Relaxed structures: Os(0001) on KBr(110) (rock salt structure)

The metal film is strained to fit the substrate, and the learned potential PET-MAD placed it. DFT then relaxed the substrate's upper half and the film's two nearest planes, with the rest of the film rigid.

The interface (12 Br, 12 K and 56 Os atoms), relaxed in r2SCAN+rVV10:
80
Lattice="4.6221 0 0 0 19.6099 0 0 0 27.4757" pbc="T T F"
Br 0.005 3.266 5.5
K 4.619 6.532 5.529
Br 0.005 9.803 5.5
K 4.619 13.068 5.529
Br 0.005 16.339 5.5
K 4.619 19.605 5.529
Br 2.311 0 7.754
K 2.311 3.268 7.754
Br 2.311 6.537 7.754
K 2.311 9.805 7.754
Br 2.311 13.073 7.754
K 2.311 16.341 7.754
Br 4.619 3.306 10.1
Br 4.618 9.792 10.105
Br 0.002 16.295 10.116
K 4.61 0.004 10.177
K 0 6.542 10.206
K 4.62 13.042 10.217
K 2.308 3.252 12.314
K 2.306 9.758 12.32
K 2.317 16.359 12.332
Br 2.286 0.032 12.532
Br 2.308 6.586 12.734
Br 2.302 12.92 12.756
Os 2.23 1.277 15.513
Os 4.545 2.695 15.524
Os 2.233 4.031 15.547
Os 4.542 5.416 15.537
Os 2.221 6.864 15.474
Os 4.545 8.329 15.53
Os 2.232 9.678 15.548
Os 4.546 11.016 15.528
Os 2.223 12.487 15.473
Os 4.541 13.935 15.54
Os 2.234 15.319 15.548
Os 4.543 16.669 15.524
Os 2.231 18.056 15.532
Os 4.54 19.471 15.542
Os 0.673 1.267 17.615
Os 2.98 2.66 17.606
Os 0.665 4.072 17.62
Os 2.986 5.474 17.605
Os 0.674 6.87 17.608
Os 2.983 8.265 17.602
Os 0.664 9.673 17.616
Os 2.982 11.082 17.6
Os 0.674 12.477 17.606
Os 2.987 13.871 17.605
Os 0.666 15.275 17.622
Os 2.98 16.683 17.611
Os 0.671 18.083 17.621
Os 2.99 19.479 17.615
Os 2.23 1.269 19.757
Os 4.541 2.67 19.757
Os 2.23 4.07 19.757
Os 4.541 5.471 19.757
Os 2.23 6.872 19.757
Os 4.541 8.273 19.757
Os 2.23 9.673 19.757
Os 4.541 11.074 19.757
Os 2.23 12.475 19.757
Os 4.541 13.875 19.757
Os 2.23 15.276 19.757
Os 4.541 16.677 19.757
Os 2.23 18.078 19.757
Os 4.541 19.478 19.757
Os 0.69 1.269 21.913
Os 3.001 2.67 21.913
Os 0.69 4.07 21.913
Os 3.001 5.471 21.913
Os 0.69 6.872 21.913
Os 3.001 8.273 21.913
Os 0.69 9.673 21.913
Os 3.001 11.074 21.913
Os 0.69 12.475 21.913
Os 3.001 13.875 21.913
Os 0.69 15.276 21.913
Os 3.001 16.677 21.913
Os 0.69 18.078 21.913
Os 3.001 19.478 21.913

The substrate's slab alone (12 Br and 12 K atoms), relaxed in r2SCAN+rVV10:
24
Lattice="4.6221 0 0 0 19.6099 0 0 0 27.4757" pbc="T T F"
Br 0.005 3.266 5.5
K 4.619 6.532 5.529
Br 0.005 9.803 5.5
K 4.619 13.068 5.529
Br 0.005 16.339 5.5
K 4.619 19.605 5.529
Br 2.311 0 7.754
K 2.311 3.268 7.754
Br 2.311 6.537 7.754
K 2.311 9.805 7.754
Br 2.311 13.073 7.754
K 2.311 16.341 7.754
Br 0 3.264 10.116
K 0 6.532 10.149
Br 0.001 9.8 10.117
Br 0 16.338 10.116
K 0.001 13.07 10.15
K 0 19.606 10.151
K 2.311 3.264 12.315
K 2.313 9.798 12.317
K 2.312 16.336 12.314
Br 2.309 6.527 12.384
Br 2.308 13.069 12.384
Br 2.312 19.605 12.387

The substrate's slab alone (12 Br and 12 K atoms), relaxed in r2SCAN+rVV10:
24
Lattice="4.6221 0 0 0 19.6099 0 0 0 27.4757" pbc="T T F"
Br 0.005 3.266 5.5
K 4.619 6.532 5.529
Br 0.005 9.803 5.5
K 4.619 13.068 5.529
Br 0.005 16.339 5.5
K 4.619 19.605 5.529
Br 2.311 0 7.754
K 2.311 3.268 7.754
Br 2.311 6.537 7.754
K 2.311 9.805 7.754
Br 2.311 13.073 7.754
K 2.311 16.341 7.754
K 0 0 10.065
Br 0 3.268 10.065
K 0 6.537 10.065
Br 0 9.805 10.065
K 0 13.073 10.065
Br 0 16.341 10.065
K 2.309 3.263 12.29
Br 2.309 6.531 12.312
K 2.309 9.8 12.29
Br 2.309 13.068 12.312
K 2.309 16.336 12.29
Br 2.309 19.605 12.312

The strained film alone (56 Os atoms), relaxed in r2SCAN+rVV10:
56
Lattice="4.6221 0 0 0 19.6099 0 0 0 27.4757" pbc="T T F"
Os 2.148 1.285 14.663
Os 4.459 2.686 14.663
Os 2.148 4.087 14.663
Os 4.459 5.488 14.663
Os 2.148 6.888 14.663
Os 4.459 8.289 14.663
Os 2.148 9.69 14.663
Os 4.459 11.09 14.663
Os 2.148 12.491 14.663
Os 4.459 13.892 14.663
Os 2.148 15.293 14.663
Os 4.459 16.693 14.663
Os 2.148 18.094 14.663
Os 4.459 19.495 14.663
Os 0.593 1.285 16.748
Os 2.904 2.686 16.748
Os 0.593 4.087 16.748
Os 2.904 5.487 16.748
Os 0.593 6.888 16.748
Os 2.904 8.289 16.748
Os 0.593 9.689 16.748
Os 2.904 11.09 16.749
Os 0.593 12.491 16.748
Os 2.904 13.891 16.748
Os 0.593 15.292 16.748
Os 2.904 16.693 16.748
Os 0.593 18.094 16.748
Os 2.904 19.494 16.748
Os 2.156 1.285 18.893
Os 4.467 2.686 18.893
Os 2.156 4.087 18.893
Os 4.467 5.487 18.893
Os 2.156 6.888 18.893
Os 4.467 8.289 18.893
Os 2.156 9.69 18.893
Os 4.467 11.09 18.893
Os 2.156 12.491 18.893
Os 4.467 13.892 18.893
Os 2.156 15.292 18.893
Os 4.467 16.693 18.893
Os 2.156 18.094 18.893
Os 4.467 19.494 18.893
Os 0.615 1.285 21.049
Os 2.926 2.686 21.049
Os 0.615 4.087 21.049
Os 2.926 5.487 21.049
Os 0.615 6.888 21.049
Os 2.926 8.289 21.049
Os 0.615 9.69 21.049
Os 2.926 11.09 21.049
Os 0.615 12.491 21.049
Os 2.926 13.892 21.049
Os 0.615 15.292 21.049
Os 2.926 16.693 21.049
Os 0.615 18.094 21.049
Os 2.926 19.494 21.049
